Relaxed structures: R-3m Ca2AsI(10-14) on Fd-3m Si(100)

2 cells of Ca2AsI(10-14) on 5 of Si(100), with [1-210] along [01-3]; the film is strained by −1.8% and −4.2% in the plane and +1.6% along its normal. The learned potential PET-MAD placed the film on the substrate, for up to three pairs of terminations. DFT then relaxed up to 6 Å on each side of the interface, with the rest of the substrate held and the rest of the film rigid, and the same atoms of each slab alone.

The interface (12 As, 24 Ca, 10 H, 12 I and 85 Si atoms), relaxed in r2SCAN+rVV10:
143
Lattice="3.8403 7.6806 0 -7.6806 3.8403 0 0 0 56" pbc="T T F"
H -1.918 1.659 7.283
H -5.758 5.5 7.283
H -1.918 5.5 7.283
H 1.923 5.5 7.283
H -1.918 9.34 7.283
H -5.766 3.691 8.433
H -1.926 3.691 8.433
H -5.766 7.531 8.433
H -1.926 7.531 8.433
H 1.915 7.531 8.433
Si -1.92 2.223 8.656
Si -5.761 6.063 8.656
Si -1.92 6.063 8.656
Si 1.92 6.063 8.656
Si -1.92 9.904 8.656
Si -0.001 1.895 9.948
Si -3.842 5.736 9.948
Si -0.001 5.736 9.948
Si -3.842 9.576 9.948
Si -0.001 9.576 9.948
Si -3.84 3.818 11.304
Si 0 3.818 11.304
Si -3.84 7.658 11.304
Si 0 7.658 11.304
Si -3.84 11.498 11.304
Si -5.761 3.842 12.66
Si -1.921 3.842 12.66
Si 1.92 3.842 12.66
Si -1.921 7.683 12.66
Si 1.92 7.683 12.66
Si -1.92 1.92 14.015
Si -5.76 5.76 14.015
Si -1.92 5.76 14.015
Si 1.92 5.76 14.015
Si -1.92 9.601 14.015
Si -3.84 1.92 15.372
Si 0 1.92 15.372
Si -3.84 5.76 15.372
Si 0 5.76 15.372
Si -3.84 9.601 15.372
Si 0 0 16.73
Si -3.84 3.84 16.73
Si 0 3.84 16.73
Si -3.84 7.681 16.73
Si 0 7.681 16.73
Si -5.76 3.84 18.088
Si -1.92 3.84 18.088
Si 1.92 3.84 18.088
Si -1.92 7.681 18.088
Si 1.92 7.681 18.088
Si -1.92 1.92 19.446
Si -5.76 5.76 19.446
Si -1.92 5.76 19.446
Si 1.92 5.76 19.446
Si -1.92 9.601 19.446
Si -3.84 1.92 20.803
Si 0 1.92 20.803
Si -3.84 5.76 20.803
Si 0 5.76 20.803
Si -3.84 9.601 20.803
Si 0 0 22.161
Si -3.84 3.84 22.161
Si 0 3.84 22.161
Si -3.84 7.681 22.161
Si 0 7.681 22.161
Si -5.76 3.84 23.519
Si -1.92 3.84 23.519
Si 1.92 3.84 23.519
Si -1.92 7.681 23.519
Si 1.92 7.681 23.519
Si -1.92 1.92 24.877
Si -5.76 5.76 24.877
Si -1.92 5.76 24.877
Si 1.92 5.76 24.877
Si -1.92 9.601 24.877
Si -0.007 5.729 26.227
Si -3.845 5.821 26.231
Si -0.006 9.547 26.224
Si -3.822 9.664 26.221
Si 0.013 1.916 26.276
Si -3.86 3.834 27.468
Si -0.047 3.86 27.641
Si -0.033 7.599 27.617
Si -3.789 7.791 27.594
Si -7.621 3.844 27.664
Si -2.042 3.829 28.91
Si 1.968 3.937 28.921
Si -5.638 3.813 28.989
Si 1.944 7.684 28.954
Si -1.923 7.661 29.083
Si -5.209 5.833 30.11
Si 1.17 5.841 30.095
Si -2.465 1.912 30.172
Si -2.795 5.674 30.203
Si -1.04 9.563 30.301
Ca -3.901 8.054 31.873
Ca -5.646 4.454 32.581
As -2.827 5.397 32.604
As -1.317 9.28 32.666
Ca -0.22 6.533 32.883
Ca -2.214 2.565 33.022
I 2.879 7.257 32.95
I 0.893 3.528 33.142
Ca -2.821 5.488 35.577
Ca -0.981 9.281 35.642
As -2.199 2.708 35.914
As -0.233 6.568 35.881
I -5.934 4.599 35.967
I -4.043 8.428 36.048
Ca 0.473 3.8 36.235
Ca 2.409 7.613 36.207
Ca -2.014 2.634 38.84
Ca -0.094 6.474 38.84
As 0.616 3.718 39.106
I -3.225 5.638 39.106
As 2.537 7.559 39.106
I -1.305 9.478 39.106
Ca -6.353 4.803 39.371
Ca -4.433 8.644 39.371
Ca 0.774 3.639 42.018
Ca 2.695 7.48 42.018
I -2.357 2.804 42.284
As -6.196 4.724 42.284
I -0.436 6.644 42.284
As -4.276 8.565 42.284
Ca -3.565 5.809 42.549
Ca -1.645 9.65 42.549
Ca -6.034 4.64 45.201
Ca -4.114 8.48 45.201
I 0.443 3.802 45.401
As -3.402 5.726 45.437
I 2.363 7.642 45.401
As -1.482 9.566 45.437
Ca -2.688 2.97 45.7
Ca -0.768 6.811 45.7
Ca -3.219 5.631 48.332
Ca -1.298 9.471 48.332
As -2.502 2.874 48.608
As -0.582 6.714 48.608
Ca 0.051 3.996 48.657
I -6.382 4.81 48.701
Ca 1.971 7.837 48.657
I -4.462 8.65 48.701

The strained slab of R-3m Ca2AsI(10-14) alone (12 As, 24 Ca and 12 I atoms), relaxed in r2SCAN+rVV10:
48
Lattice="3.8403 7.6806 0 -7.6806 3.8403 0 0 0 30.24" pbc="T T F"
I 0.83 3.687 7.116
I 2.75 7.527 7.116
Ca -5.6 4.504 7.156
As -3.045 5.627 7.205
Ca -3.68 8.345 7.156
As -1.125 9.467 7.205
Ca -2.329 2.868 7.481
Ca -0.409 6.709 7.481
Ca -2.858 5.534 10.114
Ca -0.938 9.374 10.114
As -2.144 2.776 10.375
I -5.99 4.698 10.416
As -0.223 6.616 10.375
I -4.069 8.538 10.416
Ca 0.487 3.859 10.611
Ca 2.407 7.699 10.611
Ca -1.977 2.691 13.263
Ca -0.057 6.531 13.263
As 0.653 3.776 13.53
I -3.188 5.695 13.529
As 2.573 7.616 13.53
I -1.268 9.536 13.529
Ca -6.317 4.861 13.794
Ca -4.397 8.701 13.794
Ca 0.811 3.697 16.441
Ca 2.731 7.537 16.441
I -2.32 2.861 16.707
As -6.16 4.782 16.707
I -0.4 6.701 16.707
As -4.239 8.622 16.707
Ca -3.529 5.867 16.972
Ca -1.609 9.707 16.972
Ca -5.998 4.697 19.624
Ca -4.078 8.537 19.624
I 0.479 3.859 19.824
I 2.399 7.699 19.824
As -3.366 5.783 19.861
As -1.446 9.623 19.861
Ca -2.652 3.028 20.123
Ca -0.732 6.868 20.123
Ca -3.182 5.688 22.755
Ca -1.262 9.528 22.755
As -2.466 2.931 23.031
As -0.545 6.771 23.031
Ca 0.088 4.054 23.08
I -6.346 4.867 23.124
Ca 2.008 7.894 23.08
I -4.425 8.707 23.124
